Relaxed point defects in Nb3SiC (Cmcm)

Each is one defect in a periodic cell, named by the atoms that it adds and removes. Nearby atoms may have rearranged, and its site needn't be the most stable one. Unless it was free, the lattice is the bulk crystal's, which may come from another functional.

One interstitial Si atom (C16Nb48Si17), relaxed in r2SCAN with the lattice free:
81
Lattice="-6.7419 -0.0147 -8.3078 -6.7419 0.0147 8.3078 6.7419 10.4684 0.0189" pbc="T T T"
Si -5.054 2.566 -6.267
Nb -6.727 0.577 -6.231
Nb -1.657 5.8 -6.218
Si -3.284 7.83 -6.151
Nb -6.735 3.781 -4.626
Nb -3.374 3.781 -4.626
Nb -1.657 9.037 -4.572
Nb 1.688 9.024 -4.593
C -5.054 5.194 -4.121
C -1.687 5.204 -4.146
C -3.364 10.446 -4.137
C 0.022 10.442 -4.131
C 3.354 10.442 -4.131
Nb -8.403 1.391 -3.712
Nb -5.054 1.387 -3.712
Nb -3.373 6.618 -3.688
Nb -0.006 6.63 -3.663
Si -10.058 2.573 -2.083
Si -6.719 2.603 -2.081
Si -3.389 2.603 -2.081
Si -0.05 2.573 -2.083
Nb -8.382 4.548 -2.091
Nb -1.726 4.548 -2.091
Nb -5.054 4.574 -2.077
Si -5.054 7.924 -2.085
Si -1.761 7.953 -2.116
Nb 0.024 9.823 -2.064
Nb 3.352 9.823 -2.064
Nb -3.382 9.913 -2.056
Si 1.688 7.775 -2.007
Nb -11.796 1.421 -0.455
Nb -5.054 1.366 -0.458
Nb -6.675 6.637 -0.458
Nb -3.433 6.637 -0.458
Nb -0.319 6.678 -0.464
Nb 3.694 6.678 -0.464
Nb -8.389 1.376 -0.446
Nb -1.72 1.376 -0.446
Si 1.688 5.208 -0.11
C -13.467 0.001 0.01
C -10.125 0.001 0.01
C -8.306 5.172 -0.002
C -5.054 5.196 -0.003
C -1.802 5.172 -0.002
C 1.688 7.035 -0.038
C 0.012 10.429 0.026
C 3.364 10.429 0.026
Nb -9.952 3.723 0.464
Nb -0.156 3.723 0.464
Nb -6.702 3.767 0.458
Nb -3.406 3.767 0.458
Nb -5.054 9.042 0.464
Nb -1.715 9.039 0.462
Nb 1.688 9.029 0.515
Nb 5.091 9.039 0.462
Nb -10.123 0.591 2.077
Nb -6.751 0.561 2.082
Nb -3.357 0.561 2.082
Si -8.401 2.517 2.103
Si -5.054 2.509 2.089
Si -1.707 2.517 2.103
Nb -5.054 5.842 2.069
Nb -1.71 5.815 2.09
Si -6.729 7.799 2.096
Si -3.379 7.799 2.096
Nb 1.688 5.975 2.182
Si -0.082 7.845 2.157
Nb -6.755 3.788 3.681
Nb -3.353 3.788 3.681
Nb 1.688 9.038 3.72
Nb -1.709 9.052 3.736
C -5.054 5.233 4.074
C -1.679 5.219 4.162
C -0.002 10.461 4.17
Nb -8.447 1.405 4.596
Nb -5.054 1.414 4.595
Nb -3.36 6.645 4.645
Nb 0.007 6.633 4.62
Nb -5.054 4.393 5.998
Si -1.605 7.967 6.191
Nb 0.016 9.928 6.251
